Relaxed surfaces of Ti3W4C5 (R-3m)

Miller indices refer to the conventional cell with roughly a = 3.0 Å, c = 52.2 Å. A slab's termination, or an adsorbate's site, needn't be the most stable one. Unless it was free, the lattice is the bulk crystal's, which may come from another functional.

A (0 1 -1 14) slab (25 C, 15 Ti and 20 W atoms), relaxed in r2SCAN:
60
Lattice="2.9931 0 0 0 21.1327 0 0 0 23.3373" pbc="T T F"
C 0 3.04 7.272
C 0 12.004 7.255
C 0 15.235 7.269
C 0 18.426 7.307
C 0 6.298 7.364
Ti 1.497 13.72 7.396
Ti 1.497 16.775 7.402
W 1.497 1.664 7.536
Ti 1.497 4.696 7.464
W 1.497 10.646 7.545
W 1.497 7.717 7.634
W 1.497 19.824 7.582
C 1.497 1.619 9.527
C 1.497 4.727 9.535
C 1.497 10.634 9.547
C 1.497 13.731 9.455
Ti 0 15.278 9.492
C 1.497 16.827 9.479
W 0 18.334 9.525
W 0 0.05 9.586
Ti 0 3.198 9.594
W 0 6.23 9.577
W 0 9.082 9.634
Ti 0 12.212 9.578
Ti 1.497 13.785 11.646
C 0 15.333 11.615
W 1.497 16.837 11.601
C 0 0.102 11.668
Ti 1.497 1.664 11.669
C 0 3.226 11.67
W 1.497 4.743 11.666
W 1.497 7.624 11.736
C 0 9.128 11.722
Ti 1.497 10.676 11.691
C 0 12.23 11.669
W 1.497 19.717 11.671
Ti 0 0.13 13.743
W 0 15.379 13.703
C 1.497 1.709 13.81
W 0 3.278 13.752
W 0 6.127 13.813
Ti 0 9.183 13.845
Ti 0 12.249 13.759
C 1.497 13.826 13.79
W 0 18.231 13.761
C 1.497 19.734 13.802
C 1.497 7.633 13.859
C 1.497 10.73 13.882
W 1.497 16.744 15.704
W 1.497 1.664 15.801
W 1.497 4.637 15.755
W 1.497 13.815 15.792
Ti 1.497 7.686 15.936
Ti 1.497 10.74 15.941
Ti 1.497 19.765 15.873
C 0 6.035 16.03
C 0 18.163 15.974
C 0 0.288 16.066
C 0 9.226 16.068
C 0 12.457 16.082

A (0 1 -1 11) slab (25 C, 15 Ti and 20 W atoms), relaxed in r2SCAN with the first 22 atoms held:
60
Lattice="2.9931 0 0 1.4965 19.7636 0 0 0 25.7391" pbc="T T F"
Ti 2.993 16.298 10.939
C 1.497 14.777 11.09
Ti 2.993 13.257 11.241
C 1.497 11.703 11.375
W 2.993 10.228 11.551
W 2.993 7.299 11.915
C 1.497 5.822 12.091
Ti 2.993 4.272 12.226
C 1.497 2.723 12.362
W 2.993 1.246 12.537
W 1.497 18.08 12.902
C 2.993 16.606 13.078
Ti 1.497 15.052 13.211
C 2.993 13.531 13.363
Ti 1.497 12.01 13.514
C 2.993 10.456 13.647
W 1.497 8.981 13.824
W 1.497 6.052 14.188
C 2.993 4.575 14.363
Ti 1.497 3.026 14.499
C 2.993 1.477 14.635
W 1.497 -0.001 14.81
C 1.497 8.296 7.483
C 1.497 5.101 7.712
W 2.993 9.691 7.744
Ti 2.993 6.745 7.753
W 2.993 3.768 8.121
C 2.993 19.213 8.423
W 2.993 0.862 8.509
C 2.993 16.096 8.734
Ti 1.497 17.604 8.711
C 2.993 12.997 8.983
Ti 1.497 14.604 9.001
W 1.497 11.598 9.267
W 1.497 8.528 9.693
C 2.993 7.025 9.807
Ti 1.497 5.518 10.018
C 2.993 3.976 10.112
W 1.497 2.442 10.311
W 2.993 19.35 10.639
C 1.497 17.855 10.78
W 2.993 16.871 15.126
C 1.497 15.337 15.349
Ti 2.993 13.781 15.447
C 1.497 12.281 15.682
Ti 2.993 10.763 15.774
C 1.497 9.237 15.93
W 2.993 7.738 16.038
W 2.993 4.648 16.474
Ti 2.993 1.671 16.728
C 1.497 3.249 16.762
W 1.497 18.444 16.919
C 1.497 0.109 17.018
W 1.497 15.527 17.342
Ti 1.497 12.499 17.738
C 2.993 14.202 17.737
W 1.497 6.544 17.977
Ti 1.497 9.5 17.996
C 2.993 11.031 17.99
C 2.993 7.923 18.252

A (01-18) slab (25 C, 15 Ti and 20 W atoms), relaxed in r2SCAN:
60
Lattice="2.9931 0 0 0 18.656 0 0 0 26.3941" pbc="T T F"
C 1.497 2.156 7.67
W 0 3.549 7.776
C 0 9.99 8.019
Ti 0 0.631 8.116
W 1.497 11.392 8.13
C 1.497 17.803 8.298
Ti 1.497 8.496 8.464
C 0 6.941 8.6
Ti 0 16.373 8.721
C 1.497 14.787 8.891
W 1.497 5.593 9.036
W 0 13.457 9.351
W 1.497 2.586 9.855
C 0 1.116 10.145
W 0 10.414 10.2
C 1.497 8.945 10.491
Ti 1.497 18.271 10.477
C 0 16.784 10.751
Ti 0 7.447 10.853
C 1.497 5.921 11.093
Ti 1.497 15.306 11.147
C 0 13.753 11.399
W 0 4.46 11.459
W 1.497 12.303 11.808
W 0 1.584 12.214
C 1.497 0.13 12.556
W 1.497 9.426 12.558
C 0 7.96 12.895
Ti 0 17.271 12.863
Ti 1.497 6.447 13.197
C 1.497 15.775 13.197
C 0 4.934 13.499
Ti 0 14.279 13.531
W 1.497 3.468 13.836
C 1.497 12.764 13.838
W 0 11.309 14.18
W 1.497 0.591 14.586
W 0 8.434 14.935
C 0 17.796 14.995
Ti 1.497 16.244 15.247
C 1.497 6.973 15.301
Ti 0 5.447 15.541
C 0 14.766 15.643
C 1.497 3.949 15.903
Ti 1.497 13.279 15.917
W 0 2.479 16.194
C 0 11.778 16.249
W 1.497 10.308 16.54
W 0 18.093 17.044
W 1.497 7.3 17.358
C 1.497 16.762 17.503
Ti 0 15.177 17.673
C 0 5.953 17.794
Ti 1.497 4.398 17.931
C 1.497 13.747 18.096
W 1.497 1.502 18.264
Ti 0 12.263 18.279
C 0 2.903 18.375
W 0 9.345 18.618
C 1.497 10.737 18.724

A (01-15) slab (25 C, 15 Ti and 20 W atoms), relaxed in r2SCAN with the first 21 atoms held:
60
Lattice="2.9931 0 0 1.4965 17.8587 0 0 0 27.6624" pbc="T T F"
Ti 2.993 6.735 11.676
C 2.993 0.393 11.876
W 1.497 11.695 12.022
C 1.497 5.271 12.202
Ti 2.993 16.783 12.4
W 2.993 3.887 12.747
C 1.497 15.35 12.934
W 1.497 8.955 13.12
Ti 2.993 13.918 13.467
C 2.993 7.571 13.666
W 2.993 1.147 13.845
C 1.497 12.45 13.991
Ti 1.497 6.108 14.191
C 2.993 17.624 14.391
W 2.993 11.068 14.537
C 2.993 4.644 14.717
Ti 1.497 16.156 14.915
W 1.497 3.26 15.262
C 2.993 14.723 15.449
W 2.993 8.328 15.635
Ti 1.497 13.291 15.982
Ti 1.497 0.26 7.484
C 1.497 16.766 7.781
Ti 2.993 15.299 8.441
W 1.497 10.294 8.478
C 2.993 8.888 8.56
C 1.497 13.789 8.803
W 2.993 2.44 9.052
Ti 1.497 7.461 9.201
C 1.497 1.065 9.367
W 2.993 12.501 9.44
C 2.993 5.924 9.567
Ti 1.497 17.467 9.9
W 1.497 4.642 10.175
C 2.993 16.005 10.371
W 2.993 9.605 10.664
Ti 1.497 14.598 10.966
C 1.497 8.184 11.144
W 1.497 1.794 11.38
C 2.993 13.089 11.436
C 1.497 6.933 16.183
W 1.497 0.489 16.344
C 2.993 11.842 16.509
Ti 2.993 5.465 16.665
W 1.497 10.423 17.005
C 1.497 16.952 16.97
C 1.497 4.029 17.247
Ti 2.993 15.406 17.422
W 2.993 2.615 17.784
C 1.497 14.053 18.038
W 1.497 7.617 18.157
Ti 2.993 12.604 18.445
C 2.993 6.349 18.788
W 2.993 0.08 18.851
C 1.497 11.163 19.104
Ti 1.497 4.857 19.158
W 2.993 9.771 19.213
C 2.993 3.496 19.872
C 1.497 0.063 20.077
W 1.497 2.119 20.109
